Crystal record: Cu4Ni2Sn3Sb3 (R32)

This crystal was modelled from Ni2SnSb (P-6m2; itself a constructed crystal) by replacing 66.7% of the Ni by Cu in an ordered pattern.

Our DFT code relaxed the cell in r2SCAN, with our DFT code's soft PAW datasets, plane waves to 500 eV, Gaussian smearing of 0.1 eV. A copy was also relaxed with the hybrid HSE06 (our DFT code), PBEsol (our DFT code) and the hybrid HISS+SOC (our DFT code).

Computing times, on virtual CPUs of a shared AMD EPYC server
Method | k-points | One run
r2SCAN (our DFT code) | 5×5×5 | 91 s on 1 CPU
PBEsol (our DFT code) | 5×5×5 | 65 s on 1 CPU
TPSS (VASP) | 5×5×5 | not given
TM (VASP) | 5×5×5 | not given
HSE06 (our DFT code) | 5×5×5 | 81 s on 8 CPUs
HISS+SOC (our DFT code) | 5×5×5 | 7.6 min on 16 CPUs
PBEsol+DMFT (w2dynamics) | 6×6×6 | not given
One run is the wall time to compute the 12-atom cell from scratch, at fixed geometry with those k-points, plus any analysis of its bands, orbitals and charges, which differs between methods. DMFT's k-points and times are for primitive cells, which can have fewer atoms, and one run covers its bands and all the iterations of its loop.

The properties listed below are for a state with no moment on Ni. HSE06 tends to make a metal's bands too wide and its moments too large, so a GGA is often nearer to measurement. HISS+SOC tends to make a metal's bands too wide and its moments too large, so a GGA is often nearer to measurement. HISS is a doubly range-separated hybrid on PBE, with exact exchange only at middle range. The density of states is a broadened average over interpolated bands, and can be 20% or more from the value at the Fermi level itself.

The crystal is trigonal, R32 (No. 155, hexagonal axes), with a = 7.076 Å, c = 15.104 Å. Its sites are Cu 6c (0, 0, 0.0809), 6c (0, 0, 0.4192); Ni 6c (0, 0, 0.2489); Sn 9d (0, 0.3427, 0); Sb 9e (0, 0.6581, 1/2).

At 0 K, r2SCAN finds no imaginary vibration at the zone centre.

Formation energy (eV/atom): r2SCAN gives −0.074, HSE06 gives −0.119, PBEsol gives −0.135
Volume per atom (Å³): r2SCAN gives 18.19, HSE06 gives 18.27, PBEsol gives 17.87, HISS+SOC gives 18.03
Bulk modulus (GPa): HSE06 gives 95, PBEsol gives 105
Density of states within 0.4 eV of E_F (states/eV per atom): r2SCAN gives 0.38, HSE06 gives 0.33, PBEsol gives 0.40, HISS+SOC gives 0.31
Shear modulus (GPa): HSE06 gives 34, PBEsol gives 41
Debye temperature from elasticity (K): HSE06 gives 259, PBEsol gives 280

It has no band gap in r2SCAN. It has none in HSE06 or HISS+SOC either. Dynamical mean-field theory (PBEsol+DMFT in w2dynamics; U = 8.5 eV and J = 0.93 eV on Ni d; a static U of 2 eV on Sb p) describes the paramagnet at 600 K. Such results depend on U and J, and some true Mott insulators stay metals. The paramagnet is a Fermi liquid. It has a mass enhancement of 1.1 and no large unscreened d moment.